Relaxed structures: SrTiO3/Ba0.5Ca0.5TiO3 on Ba0.5Ca0.5TiO3(001)

Each layer is strained to the substrate's lattice, and an alloy is one ordered cell. In a superlattice, the layers' middles were held while the interfaces relaxed.

A superlattice of the two layers (Ba5Ca6O72Sr13Ti24), relaxed in r2SCAN:
120
Lattice="5.525 0 0 0 5.525 0 0 0 46.9544" pbc="T T T"
O 4.116 1.345 0.002
Ti 5.524 5.444 -0.002
O 4.292 4.037 0.172
Ba 2.778 5.478 1.945
O 0.096 0.17 1.966
Ca 0.001 2.605 2.027
O 2.589 2.704 1.964
O 4.237 4.079 3.772
O 4.131 1.396 3.897
Ti 2.738 2.7 3.924
O 1.407 4.191 3.938
Ti 5.519 5.439 3.92
O 1.292 1.501 4.087
Ca 5.451 2.728 5.915
O 2.936 2.837 5.891
O 5.44 5.41 5.888
Ba 2.746 5.523 5.887
O 1.302 1.461 7.691
Ti 0 0 7.849
O 4.135 1.372 7.85
Ti 2.763 2.763 7.849
O 1.39 4.153 7.849
O 4.223 4.064 8.007
O 0.081 0.159 9.812
Ca 0.047 2.716 9.812
O 2.603 2.682 9.812
Ba 2.776 5.511 9.812
O 4.223 4.064 11.616
Ti 0 0 11.774
O 4.135 1.372 11.774
Ti 2.763 2.763 11.774
O 1.39 4.153 11.774
O 1.302 1.461 11.932
Ba 2.749 0.014 13.736
O 2.922 2.843 13.736
Ca 5.478 2.809 13.736
O 5.444 5.366 13.736
O 1.311 1.485 15.531
O 4.15 1.403 15.722
Ti 2.715 2.728 15.706
O 1.4 4.175 15.701
Ti 5.499 5.482 15.717
O 4.232 4.089 15.874
Ca 5.478 2.656 17.599
O 0.108 0.197 17.669
O 2.593 2.684 17.68
Ba 2.763 5.497 17.685
O 4.376 3.961 19.402
O 4.087 1.263 19.67
Ti 2.688 2.771 19.664
O 1.543 4.251 19.742
Ti 5.453 5.507 19.653
O 1.294 1.513 19.874
Ca 5.447 2.863 21.524
Sr 2.711 0.075 21.615
O 3.026 2.869 21.578
O 5.363 5.315 21.579
O 1.22 1.51 23.271
Ti 5.502 0.076 23.509
Ti 2.766 2.849 23.513
O 1.492 4.242 23.485
O 4.015 1.243 23.572
O 4.241 4.021 23.695
Sr 2.769 0.003 25.493
O 0.148 0.081 25.465
O 2.618 2.679 25.47
Sr 0.011 2.772 25.475
O 4.116 4.187 27.3
O 4.19 1.427 27.369
Ti 2.761 2.739 27.426
Ti 0.001 5.516 27.426
O 1.353 4.116 27.487
O 1.426 1.35 27.561
Sr 0.004 2.755 29.385
O 2.891 2.79 29.384
Sr 2.762 5.51 29.389
O 5.401 5.507 29.383
Ti 0 0 31.343
O 1.38 1.382 31.255
Ti 2.763 2.763 31.343
O 1.382 4.145 31.255
O 4.143 1.38 31.431
O 4.145 4.143 31.431
O 0.124 0 33.294
Sr 2.765 0 33.294
O 2.638 2.763 33.294
Sr 5.523 2.762 33.294
Ti 0 0 35.246
O 4.143 1.38 35.158
Ti 2.763 2.763 35.246
O 4.145 4.143 35.158
O 1.38 1.382 35.334
O 1.382 4.145 35.334
Sr 2.76 0 37.197
O 5.401 0 37.197
Sr 0.002 2.763 37.197
O 2.887 2.762 37.197
O 1.369 1.383 39.047
Ti 5.522 0.022 39.148
Ti 2.76 2.778 39.149
O 1.393 4.145 39.071
O 4.129 1.356 39.226
O 4.158 4.119 39.247
O 0.126 0.031 41.1
Sr 2.757 0.002 41.094
O 2.639 2.73 41.099
Sr 5.519 2.762 41.102
O 4.105 4.194 42.925
O 4.183 1.429 42.991
Ti 5.512 5.491 43.048
Ti 2.753 2.737 43.054
O 1.345 4.116 43.105
O 1.421 1.353 43.172
Sr 5.516 2.729 45.017
O 2.898 2.838 44.999
Sr 2.755 5.502 44.976
O 5.396 5.471 45.004
O 1.346 1.455 46.816
Ti 2.75 2.691 46.946
O 1.473 4.225 46.864
